Relaxed structures from a DFT study of CH3CH(CH3)NH2 adsorbed on Ni/Si-terminated NiSi(111)

They can include metastable forms and reference structures, such as a clean host or a free molecule. Learned potentials proposed many of the starting structures, and made any amorphous part.

A slab (C3H9NNi42Si48), relaxed in rev-vdW-DF2 with the first 51 atoms held:
103
Lattice="12.2077 0 0 -3.6401 9.4845 0 0 0 25" pbc="T T F"
Si 10.925 0.632 6
Si 5.643 3.794 6
Si 0.36 6.955 6
Ni 10.224 2.833 6.214
Ni 4.942 5.995 6.214
Ni -0.341 9.156 6.214
Si 5.426 0.475 6.349
Si 0.144 3.637 6.349
Si 7.069 6.798 6.349
Si 1.746 1.488 6.425
Si 8.671 4.65 6.425
Si 3.389 7.811 6.425
Ni 3.874 2.291 6.56
Ni -1.409 5.453 6.56
Ni 5.516 8.614 6.56
Si 8.455 1.331 6.774
Si 3.172 4.492 6.774
Si -2.11 7.654 6.774
Ni 6.365 2.25 7.511
Ni 1.083 5.412 7.511
Ni 8.008 8.573 7.511
Ni -0.119 1.743 7.78
Ni 6.806 4.905 7.78
Ni 1.523 8.066 7.78
Si 9.998 2.662 8.517
Si 4.716 5.824 8.517
Si -0.567 8.985 8.517
Ni 2.372 1.702 8.731
Ni 9.297 4.863 8.731
Ni 4.015 8.025 8.731
Si 6.102 0.357 8.942
Si 4.499 2.505 8.866
Si 0.82 3.518 8.942
Si -0.783 5.667 8.866
Si 7.745 6.68 8.942
Si 6.142 8.828 8.866
Ni 8.229 1.16 9.077
Ni 2.947 4.321 9.077
Ni -2.336 7.483 9.077
Si 0.603 0.2 9.291
Si 7.528 3.361 9.291
Si 2.246 6.522 9.291
Ni 10.721 1.119 10.028
Ni 5.438 4.28 10.028
Ni 0.156 7.441 10.028
Ni 4.236 0.612 10.296
Ni -1.046 3.773 10.296
Ni 5.879 6.934 10.296
Si 2.147 1.531 11.033
Si 9.072 4.692 11.033
Si 3.789 7.854 11.033
Ni 1.442 3.716 11.229
Ni 8.367 6.877 11.226
Ni 6.703 0.569 11.278
Si 8.856 1.337 11.417
Si 5.169 2.39 11.442
Si 3.574 4.517 11.405
Si -1.703 7.66 11.428
Si -0.116 5.527 11.486
Si 6.812 8.687 11.494
Ni 0.381 0.004 11.578
Ni 7.309 3.169 11.581
Ni 2.019 6.329 11.576
Si -0.317 2.223 11.802
Si 6.61 5.39 11.793
Si 1.33 8.536 11.764
Ni 9.775 3.132 12.534
Ni 4.492 6.298 12.539
Ni -0.814 9.452 12.574
Ni 3.294 2.627 12.82
Ni -1.996 5.769 12.866
Ni 4.93 8.93 12.867
Si 1.276 3.436 13.627
Si 8.197 6.617 13.63
Si 6.547 0.244 13.679
Ni 5.742 2.498 13.666
Ni 0.455 5.666 13.709
Ni 7.348 8.838 13.726
Si 0.908 0.016 13.939
Si 7.874 3.191 13.935
Si 2.591 6.352 13.932
Ni 1.14 8.157 13.946
Si 9.508 1.241 14.031
Ni -0.494 1.856 14.003
Si 4.239 4.392 14.007
Ni 6.444 5.008 13.985
Si -1.062 7.54 14.045
Si 4.194 0.92 14.145
Si -1.081 4.062 14.242
Si 5.834 7.211 14.258
H 2.651 1.754 15.801
N 3.487 1.162 15.953
H 3.139 0.25 16.29
H 4.945 2.576 16.437
H 5.947 0.299 16.691
C 4.389 1.794 16.985
C 5.362 0.749 17.506
H 2.86 3.192 17.656
H 1.189 9.427 18.035
C 3.543 2.436 18.075
H 6.062 1.217 18.212
H 2.946 1.683 18.613
H 4.194 2.94 18.804

A slab (C3H9NNi42Si48), relaxed in rev-vdW-DF2 with the first 51 atoms held:
103
Lattice="12.2077 0 0 -3.6401 9.4845 0 0 0 25" pbc="T T F"
Si 10.925 0.632 6
Si 5.643 3.794 6
Si 0.36 6.955 6
Ni 10.224 2.833 6.214
Ni 4.942 5.995 6.214
Ni -0.341 9.156 6.214
Si 5.426 0.475 6.349
Si 0.144 3.637 6.349
Si 7.069 6.798 6.349
Si 1.746 1.488 6.425
Si 8.671 4.65 6.425
Si 3.389 7.811 6.425
Ni 3.874 2.291 6.56
Ni -1.409 5.453 6.56
Ni 5.516 8.614 6.56
Si 8.455 1.331 6.774
Si 3.172 4.492 6.774
Si -2.11 7.654 6.774
Ni 6.365 2.25 7.511
Ni 1.083 5.412 7.511
Ni 8.008 8.573 7.511
Ni -0.119 1.743 7.78
Ni 6.806 4.905 7.78
Ni 1.523 8.066 7.78
Si 9.998 2.662 8.517
Si 4.716 5.824 8.517
Si -0.567 8.985 8.517
Ni 2.372 1.702 8.731
Ni 9.297 4.863 8.731
Ni 4.015 8.025 8.731
Si 6.102 0.357 8.942
Si 4.499 2.505 8.866
Si 0.82 3.518 8.942
Si -0.783 5.667 8.866
Si 7.745 6.68 8.942
Si 6.142 8.828 8.866
Ni 8.229 1.16 9.077
Ni 2.947 4.321 9.077
Ni -2.336 7.483 9.077
Si 0.603 0.2 9.291
Si 7.528 3.361 9.291
Si 2.246 6.522 9.291
Ni 10.721 1.119 10.028
Ni 5.438 4.28 10.028
Ni 0.156 7.441 10.028
Ni 4.236 0.612 10.296
Ni -1.046 3.773 10.296
Ni 5.879 6.934 10.296
Si 2.147 1.531 11.033
Si 9.072 4.692 11.033
Si 3.789 7.854 11.033
Ni 1.442 3.716 11.228
Ni 8.369 6.878 11.224
Ni 6.704 0.57 11.276
Si 8.856 1.338 11.416
Si 5.168 2.389 11.447
Si 3.575 4.514 11.409
Si -1.701 7.665 11.429
Si -0.117 5.527 11.486
Si 6.813 8.686 11.492
Ni 0.382 0.005 11.578
Ni 7.308 3.17 11.58
Ni 2.019 6.327 11.574
Si -0.316 2.224 11.801
Si 6.612 5.391 11.793
Si 1.33 8.536 11.764
Ni 9.776 3.134 12.533
Ni 4.491 6.297 12.54
Ni -0.81 9.456 12.579
Ni 3.292 2.623 12.829
Ni -1.997 5.773 12.866
Ni 4.929 8.931 12.864
Si 1.273 3.44 13.624
Si 8.196 6.623 13.628
Si 6.548 0.246 13.671
Ni 5.744 2.502 13.669
Ni 0.454 5.671 13.709
Ni 7.344 8.842 13.724
Si 0.902 0.023 13.938
Si 7.878 3.205 13.928
Si 2.589 6.358 13.928
Ni 1.138 8.165 13.947
Si 9.501 1.243 14.03
Ni -0.502 1.861 13.999
Si 4.239 4.392 14.012
Ni 6.443 5.014 13.983
Si -1.063 7.544 14.04
Si 4.201 0.927 14.171
Si -1.083 4.066 14.244
Si 5.83 7.215 14.26
H 2.965 2.071 15.912
H 2.665 0.453 15.992
N 3.432 1.15 15.969
H 6.019 2.051 16.544
H 1.948 8.968 16.647
H 4.796 3.168 17.186
C 4.219 1.061 17.26
C 5.252 2.175 17.323
H 0.42 8.368 17.33
C 1.182 9.158 17.414
H 3.471 1.217 18.058
H 5.747 2.156 18.304
H 1.656 9.078 18.403

A slab (C3H9NNi42Si48), relaxed in rev-vdW-DF2 with the first 51 atoms held:
103
Lattice="12.2077 0 0 -3.6401 9.4845 0 0 0 25" pbc="T T F"
Si 10.925 0.632 6
Si 5.643 3.794 6
Si 0.36 6.955 6
Ni 10.224 2.833 6.214
Ni 4.942 5.995 6.214
Ni -0.341 9.156 6.214
Si 5.426 0.475 6.349
Si 0.144 3.637 6.349
Si 7.069 6.798 6.349
Si 1.746 1.488 6.425
Si 8.671 4.65 6.425
Si 3.389 7.811 6.425
Ni 3.874 2.291 6.56
Ni -1.409 5.453 6.56
Ni 5.516 8.614 6.56
Si 8.455 1.331 6.774
Si 3.172 4.492 6.774
Si -2.11 7.654 6.774
Ni 6.365 2.25 7.511
Ni 1.083 5.412 7.511
Ni 8.008 8.573 7.511
Ni -0.119 1.743 7.78
Ni 6.806 4.905 7.78
Ni 1.523 8.066 7.78
Si 9.998 2.662 8.517
Si 4.716 5.824 8.517
Si -0.567 8.985 8.517
Ni 2.372 1.702 8.731
Ni 9.297 4.863 8.731
Ni 4.015 8.025 8.731
Si 6.102 0.357 8.942
Si 4.499 2.505 8.866
Si 0.82 3.518 8.942
Si -0.783 5.667 8.866
Si 7.745 6.68 8.942
Si 6.142 8.828 8.866
Ni 8.229 1.16 9.077
Ni 2.947 4.321 9.077
Ni -2.336 7.483 9.077
Si 0.603 0.2 9.291
Si 7.528 3.361 9.291
Si 2.246 6.522 9.291
Ni 10.721 1.119 10.028
Ni 5.438 4.28 10.028
Ni 0.156 7.441 10.028
Ni 4.236 0.612 10.296
Ni -1.046 3.773 10.296
Ni 5.879 6.934 10.296
Si 2.147 1.531 11.033
Si 9.072 4.692 11.033
Si 3.789 7.854 11.033
Ni 6.724 0.554 11.229
Ni 1.442 3.716 11.226
Ni 8.346 6.892 11.279
Si 8.857 1.356 11.405
Si 3.58 4.499 11.428
Si -1.709 7.66 11.418
Si 6.811 8.713 11.442
Si 5.166 2.365 11.485
Si -0.113 5.525 11.493
Ni 0.383 0.008 11.581
Ni 7.301 3.167 11.576
Ni 2.023 6.327 11.578
Si -0.315 2.228 11.793
Si 6.612 5.375 11.764
Si 1.325 8.546 11.802
Ni 9.775 3.136 12.539
Ni -0.79 9.455 12.534
Ni 4.469 6.29 12.573
Ni 4.936 8.95 12.821
Ni 3.287 2.607 12.865
Ni -1.996 5.769 12.867
Si 6.559 0.274 13.627
Si 1.272 3.454 13.63
Ni 5.738 2.504 13.709
Ni 0.422 5.676 13.725
Si 8.188 6.567 13.68
Ni 7.384 8.82 13.667
Si 0.948 0.029 13.935
Si 7.873 3.191 13.931
Ni 6.423 4.995 13.947
Si 2.55 6.337 13.938
Si 9.521 1.231 14.006
Ni -0.482 1.846 13.984
Si 4.221 4.379 14.044
Si -1.057 7.564 14.031
Ni 1.149 8.178 14.003
Si 5.835 7.243 14.147
Si 4.202 0.9 14.241
Si -1.092 4.049 14.258
H 4.268 8.056 15.789
N 5.116 7.483 15.951
H 4.786 6.566 16.293
H 6.535 8.934 16.436
H 7.594 6.688 16.704
C 5.996 8.142 16.983
C 6.992 7.124 17.515
H 8.069 0.02 17.638
H 6.476 6.304 18.041
C 5.127 8.768 18.066
H 7.674 7.61 18.224
H 4.546 8.002 18.604
H 5.761 9.29 18.796

A slab (C3H9NNi42Si48), relaxed in rev-vdW-DF2 with the first 51 atoms held:
103
Lattice="12.2077 0 0 -3.6401 9.4845 0 0 0 25" pbc="T T F"
Si 10.925 0.632 6
Si 5.643 3.794 6
Si 0.36 6.955 6
Ni 10.224 2.833 6.214
Ni 4.942 5.995 6.214
Ni -0.341 9.156 6.214
Si 5.426 0.475 6.349
Si 0.144 3.637 6.349
Si 7.069 6.798 6.349
Si 1.746 1.488 6.425
Si 8.671 4.65 6.425
Si 3.389 7.811 6.425
Ni 3.874 2.291 6.56
Ni -1.409 5.453 6.56
Ni 5.516 8.614 6.56
Si 8.455 1.331 6.774
Si 3.172 4.492 6.774
Si -2.11 7.654 6.774
Ni 6.365 2.25 7.511
Ni 1.083 5.412 7.511
Ni 8.008 8.573 7.511
Ni -0.119 1.743 7.78
Ni 6.806 4.905 7.78
Ni 1.523 8.066 7.78
Si 9.998 2.662 8.517
Si 4.716 5.824 8.517
Si -0.567 8.985 8.517
Ni 2.372 1.702 8.731
Ni 9.297 4.863 8.731
Ni 4.015 8.025 8.731
Si 6.102 0.357 8.942
Si 4.499 2.505 8.866
Si 0.82 3.518 8.942
Si -0.783 5.667 8.866
Si 7.745 6.68 8.942
Si 6.142 8.828 8.866
Ni 8.229 1.16 9.077
Ni 2.947 4.321 9.077
Ni -2.336 7.483 9.077
Si 0.603 0.2 9.291
Si 7.528 3.361 9.291
Si 2.246 6.522 9.291
Ni 10.721 1.119 10.028
Ni 5.438 4.28 10.028
Ni 0.156 7.441 10.028
Ni 4.236 0.612 10.296
Ni -1.046 3.773 10.296
Ni 5.879 6.934 10.296
Si 2.147 1.531 11.033
Si 9.072 4.692 11.033
Si 3.789 7.854 11.033
Ni 6.725 0.554 11.229
Ni 1.442 3.716 11.226
Ni 8.346 6.892 11.278
Si 8.857 1.355 11.406
Si 3.579 4.498 11.428
Si -1.709 7.66 11.417
Si 6.812 8.713 11.442
Si 5.166 2.365 11.485
Si -0.112 5.525 11.493
Ni 0.383 0.007 11.581
Ni 7.302 3.167 11.576
Ni 2.024 6.328 11.578
Si -0.314 2.228 11.793
Si 6.613 5.374 11.763
Si 1.326 8.546 11.802
Ni 9.775 3.135 12.54
Ni -0.79 9.455 12.534
Ni 4.468 6.29 12.572
Ni 4.936 8.949 12.821
Ni 3.287 2.608 12.866
Ni -1.995 5.768 12.866
Si 6.558 0.274 13.626
Si 1.273 3.455 13.63
Ni 5.738 2.504 13.709
Ni 0.424 5.676 13.726
Si 8.191 6.567 13.678
Ni 7.384 8.82 13.668
Si 0.949 0.03 13.935
Si 7.874 3.188 13.932
Ni 6.424 4.993 13.944
Si 2.552 6.341 13.94
Si 9.522 1.228 14.011
Ni -0.481 1.846 13.985
Si 4.222 4.379 14.045
Si -1.058 7.563 14.03
Ni 1.148 8.179 14.002
Si 5.837 7.239 14.143
Si 4.201 0.9 14.242
Si -1.091 4.049 14.258
H 4.365 8.157 15.817
N 5.144 7.489 15.953
H 4.715 6.602 16.264
H 6.727 8.746 16.475
H 7.502 6.373 16.679
C 6.097 8.008 17.002
C 6.961 6.862 17.503
H 8.347 0.047 17.701
H 6.348 6.1 18.013
C 5.31 8.703 18.105
H 7.701 7.243 18.221
H 4.638 7.998 18.62
H 6.001 9.121 18.85
